Relaxed point defects in CdSnSe2 (R-3m)

Each is one defect in a periodic cell, named by the atoms that it adds and removes. Nearby atoms may have rearranged, and its site needn't be the most stable one. Unless it was free, the lattice is the bulk crystal's, which may come from another functional.

One Cd vacancy (Cd15Se32Sn16), relaxed in r2SCAN:
63
Lattice="8.3282 -4.8083 -6.7161 0 9.6165 -6.7161 8.3282 4.8083 6.7161" pbc="T T T"
Se 8.328 -2.36 -8.319
Se 6.247 1.18 -8.297
Se 10.41 1.18 -8.297
Se 4.145 4.82 -8.297
Se 8.328 4.808 -8.337
Se 12.511 4.82 -8.297
Se 2.12 8.392 -8.319
Se 6.227 8.425 -8.297
Se 10.43 8.425 -8.297
Se 14.536 8.392 -8.319
Cd 6.246 -1.202 -6.716
Cd 4.164 2.404 -6.716
Cd 8.328 2.41 -6.748
Cd 2.082 6.01 -6.716
Cd 6.251 6.008 -6.748
Cd 10.405 6.008 -6.748
Se 8.328 0.003 -5.15
Se 6.254 3.611 -5.175
Se 10.403 3.611 -5.175
Se 4.167 7.211 -5.15
Se 8.328 7.204 -5.175
Se 12.489 7.211 -5.15
Sn 8.328 -2.466 -3.485
Sn 2.029 8.445 -3.485
Sn 14.628 8.445 -3.485
Sn 4.164 -2.404 -3.358
Sn 6.236 1.184 -3.358
Sn 10.42 1.184 -3.358
Sn 0 4.808 -3.358
Sn 4.144 4.808 -3.358
Sn 8.328 4.808 -3.358
Sn 12.513 4.808 -3.358
Sn 6.236 8.432 -3.358
Sn 10.42 8.432 -3.358
Sn 2.029 1.171 -3.231
Sn 14.628 1.171 -3.231
Sn 8.328 12.082 -3.231
Se 4.167 2.406 -1.566
Se 12.489 2.406 -1.566
Se 8.328 9.613 -1.566
Se 8.328 2.413 -1.542
Se 6.254 6.006 -1.542
Se 10.403 6.006 -1.542
Cd 4.165 0 0
Cd 8.328 0 0
Cd 12.492 0 0
Cd 2.082 3.607 0
Cd 6.251 3.609 0.032
Cd 10.405 3.609 0.032
Cd 4.164 7.212 0
Cd 8.328 7.207 0.032
Cd 6.246 10.818 0
Se 2.12 1.224 1.603
Se 6.227 1.191 1.581
Se 10.43 1.191 1.581
Se 14.536 1.224 1.603
Se 4.145 4.797 1.581
Se 8.328 4.808 1.621
Se 12.511 4.797 1.581
Se 6.247 8.437 1.581
Se 10.41 8.437 1.581
Se 8.328 11.976 1.603
Sn 4.164 2.404 3.358
